Relaxed surfaces of Zr3CN2 (P-3m1)

Miller indices refer to the conventional cell with roughly a = 3.3 Å, c = 8.0 Å. A slab's termination, or an adsorbate's site, needn't be the most stable one. Unless it was free, the lattice is the bulk crystal's, which may come from another functional.

A (10-12) slab (4 C, 8 N and 12 Zr atoms), relaxed in r2SCAN:
24
Lattice="3.2741 0 0 0 9.8236 0 0 0 22.0012" pbc="T T F"
C 0 3.294 7.505
N 0 9.749 7.529
Zr 1.637 1.654 7.609
Zr 1.637 4.899 7.639
N 0 6.606 7.575
Zr 1.637 8.189 7.664
N 1.637 4.937 9.745
N 1.637 8.168 9.743
C 1.637 1.637 9.771
Zr 0 0.024 9.894
Zr 0 3.265 9.878
Zr 0 6.537 9.92
Zr 1.637 1.616 12.108
Zr 1.637 4.925 12.081
Zr 1.637 8.198 12.123
C 0 0.002 12.23
N 0 3.295 12.258
N 0 6.526 12.256
Zr 0 3.274 14.338
N 1.637 4.857 14.427
Zr 0 6.563 14.362
Zr 0 9.809 14.393
N 1.637 1.713 14.472
C 1.637 8.169 14.496

A (10-12) slab with H added as an adsorbate (8 C, 1 H, 16 N and 24 Zr atoms), relaxed in r2SCAN with the first 24 atoms held:
49
Lattice="6.5482 0 0 0 9.8236 0 0 0 22.0012" pbc="T T F"
C 0 3.294 6.255
C 3.274 3.294 6.255
N 0 6.606 6.325
N 3.274 6.606 6.325
N 0 9.749 6.279
N 3.274 9.749 6.279
Zr 1.637 1.654 6.359
Zr 4.911 1.654 6.359
Zr 1.637 4.899 6.389
Zr 4.911 4.899 6.389
Zr 1.637 8.189 6.414
Zr 4.911 8.189 6.414
C 1.637 1.637 8.521
C 4.911 1.637 8.521
N 1.637 4.937 8.495
N 4.911 4.937 8.495
N 1.637 8.168 8.493
N 4.911 8.168 8.493
Zr 0 0.024 8.644
Zr 3.274 0.024 8.644
Zr 0 3.265 8.628
Zr 3.274 3.265 8.628
Zr 0 6.537 8.67
Zr 3.274 6.537 8.67
Zr 1.618 1.636 10.873
Zr 4.93 1.636 10.873
Zr 1.618 4.894 10.851
Zr 4.93 4.894 10.851
Zr 1.637 8.194 10.873
Zr 4.911 8.194 10.873
C 0 0.003 10.984
C 3.274 0.007 10.978
N 0 3.3 10.985
N 3.274 3.293 11.024
N 0 6.513 11.017
N 3.274 6.512 11.008
Zr 3.274 3.273 13.112
N 1.651 4.866 13.129
N 4.897 4.866 13.129
Zr 0 6.55 13.13
Zr 3.274 6.558 13.113
Zr 3.274 9.812 13.138
N 1.644 1.698 13.201
N 4.904 1.698 13.201
C 1.636 8.164 13.237
C 4.912 8.164 13.237
Zr 0 9.803 13.152
Zr 0 3.26 13.319
H 0 3.456 15.247

A (10-12) slab with Cl added as an adsorbate (8 C, 1 Cl, 16 N and 24 Zr atoms), relaxed in r2SCAN with the first 24 atoms held:
49
Lattice="6.5482 0 0 0 9.8236 0 0 0 22.0012" pbc="T T F"
C 0 3.294 6.255
C 3.274 3.294 6.255
N 0 6.606 6.325
N 3.274 6.606 6.325
N 0 9.749 6.279
N 3.274 9.749 6.279
Zr 1.637 1.654 6.359
Zr 4.911 1.654 6.359
Zr 1.637 4.899 6.389
Zr 4.911 4.899 6.389
Zr 1.637 8.189 6.414
Zr 4.911 8.189 6.414
C 1.637 1.637 8.521
C 4.911 1.637 8.521
N 1.637 4.937 8.495
N 4.911 4.937 8.495
N 1.637 8.168 8.493
N 4.911 8.168 8.493
Zr 0 0.024 8.644
Zr 3.274 0.024 8.644
Zr 0 3.265 8.628
Zr 3.274 3.265 8.628
Zr 0 6.537 8.67
Zr 3.274 6.537 8.67
Zr 1.652 4.9 10.85
Zr 4.896 4.9 10.85
Zr 1.652 1.632 10.873
Zr 4.896 1.632 10.873
Zr 1.637 8.194 10.873
Zr 4.911 8.194 10.873
C 0 0.006 10.977
C 3.274 0.002 10.984
N 0 3.294 11.021
N 3.274 3.299 11.021
N 0 6.513 11.009
N 3.274 6.515 11.018
Zr 0 3.272 13.11
N 1.621 4.87 13.116
N 4.927 4.87 13.117
Zr 0 6.557 13.116
Zr 3.274 6.552 13.132
Zr 0 9.814 13.139
N 1.626 1.695 13.181
N 4.922 1.695 13.181
C 1.639 8.165 13.235
C 4.909 8.165 13.235
Zr 3.274 9.807 13.152
Zr 3.274 3.265 13.31
Cl 3.274 3.434 15.773

A (10-12) slab (8 C, 16 N and 24 Zr atoms), relaxed in HSE06+D4 with the first 24 atoms held:
48
Lattice="6.5482 0 0 0 9.8236 0 0 0 22.0012" pbc="T T F"
C 0 3.294 6.255
C 3.274 3.294 6.255
N 0 6.606 6.325
N 3.274 6.606 6.325
N 0 9.749 6.279
N 3.274 9.749 6.279
Zr 1.637 1.654 6.359
Zr 4.911 1.654 6.359
Zr 1.637 4.899 6.389
Zr 4.911 4.899 6.389
Zr 1.637 8.189 6.414
Zr 4.911 8.189 6.414
C 1.637 1.637 8.521
C 4.911 1.637 8.521
N 1.637 4.937 8.495
N 4.911 4.937 8.495
N 1.637 8.168 8.493
N 4.911 8.168 8.493
Zr 0 0.024 8.644
Zr 3.274 0.024 8.644
Zr 0 3.265 8.628
Zr 3.274 3.265 8.628
Zr 0 6.537 8.67
Zr 3.274 6.537 8.67
Zr 1.637 1.613 10.833
Zr 4.911 1.613 10.833
Zr 1.637 4.935 10.806
Zr 4.911 4.935 10.806
Zr 1.637 8.2 10.849
Zr 4.911 8.2 10.849
C 0 0 10.948
C 3.274 0 10.948
N 0 3.294 10.978
N 3.274 3.294 10.978
N 0 6.533 10.982
N 3.274 6.533 10.982
Zr 0 3.275 13.034
Zr 3.274 3.275 13.034
N 1.637 4.857 13.127
N 4.911 4.857 13.127
Zr 0 6.558 13.064
Zr 3.274 6.558 13.064
Zr 0 9.811 13.094
Zr 3.274 9.811 13.094
N 1.637 1.716 13.179
N 4.911 1.716 13.179
C 1.637 8.169 13.199
C 4.911 8.169 13.199

A (10-12) slab with H added as an adsorbate (8 C, 1 H, 16 N and 24 Zr atoms), relaxed in HSE06+D4 with the first 24 atoms held:
49
Lattice="6.5482 0 0 0 9.8236 0 0 0 22.0012" pbc="T T F"
C 0 3.294 6.255
C 3.274 3.294 6.255
N 0 6.606 6.325
N 3.274 6.606 6.325
N 0 9.749 6.279
N 3.274 9.749 6.279
Zr 1.637 1.654 6.359
Zr 4.911 1.654 6.359
Zr 1.637 4.899 6.389
Zr 4.911 4.899 6.389
Zr 1.637 8.189 6.414
Zr 4.911 8.189 6.414
C 1.637 1.637 8.521
C 4.911 1.637 8.521
N 1.637 4.937 8.495
N 4.911 4.937 8.495
N 1.637 8.168 8.493
N 4.911 8.168 8.493
Zr 0 0.024 8.644
Zr 3.274 0.024 8.644
Zr 0 3.265 8.628
Zr 3.274 3.265 8.628
Zr 0 6.537 8.67
Zr 3.274 6.537 8.67
Zr 1.619 1.637 10.848
Zr 4.929 1.637 10.848
Zr 1.621 4.9 10.827
Zr 4.928 4.9 10.827
Zr 1.635 8.191 10.848
Zr 4.913 8.191 10.848
C 0 0 10.949
C 3.274 0.002 10.944
N 0 3.297 10.949
N 3.274 3.29 10.986
N 0 6.52 10.985
N 3.274 6.517 10.975
Zr 3.274 3.27 13.057
N 1.652 4.862 13.078
N 4.896 4.862 13.078
Zr 0 6.552 13.077
Zr 3.274 6.557 13.058
Zr 0 9.803 13.102
Zr 3.274 9.81 13.087
N 1.648 1.703 13.152
N 4.9 1.703 13.152
C 1.635 8.165 13.19
C 4.913 8.165 13.19
Zr 0 3.259 13.259
H 0 3.443 15.183

A (10-12) slab with Cl added as an adsorbate (8 C, 1 Cl, 16 N and 24 Zr atoms), relaxed in HSE06+D4 with the first 24 atoms held:
49
Lattice="6.5482 0 0 0 9.8236 0 0 0 22.0012" pbc="T T F"
C 0 3.294 6.255
C 3.274 3.294 6.255
N 0 6.606 6.325
N 3.274 6.606 6.325
N 0 9.749 6.279
N 3.274 9.749 6.279
Zr 1.637 1.654 6.359
Zr 4.911 1.654 6.359
Zr 1.637 4.899 6.389
Zr 4.911 4.899 6.389
Zr 1.637 8.189 6.414
Zr 4.911 8.189 6.414
C 1.637 1.637 8.521
C 4.911 1.637 8.521
N 1.637 4.937 8.495
N 4.911 4.937 8.495
N 1.637 8.168 8.493
N 4.911 8.168 8.493
Zr 0 0.024 8.644
Zr 3.274 0.024 8.644
Zr 0 3.265 8.628
Zr 3.274 3.265 8.628
Zr 0 6.537 8.67
Zr 3.274 6.537 8.67
Zr 1.623 1.633 10.847
Zr 4.925 1.633 10.847
Zr 1.625 4.907 10.825
Zr 4.924 4.907 10.825
Zr 1.635 8.19 10.849
Zr 4.913 8.19 10.849
C 0 -0.001 10.949
C 3.274 0.001 10.943
N 0 3.297 10.982
N 3.274 3.291 10.982
N 0 6.522 10.986
N 3.274 6.519 10.977
N 1.65 1.699 13.135
N 4.898 1.699 13.135
Zr 3.274 3.27 13.053
N 1.655 4.866 13.068
N 4.893 4.866 13.068
Zr 0 6.554 13.08
Zr 3.274 6.558 13.063
Zr 0 9.804 13.102
Zr 3.274 9.811 13.089
Zr 0 3.267 13.237
C 1.635 8.166 13.19
C 4.913 8.166 13.19
Cl 0 3.439 15.694
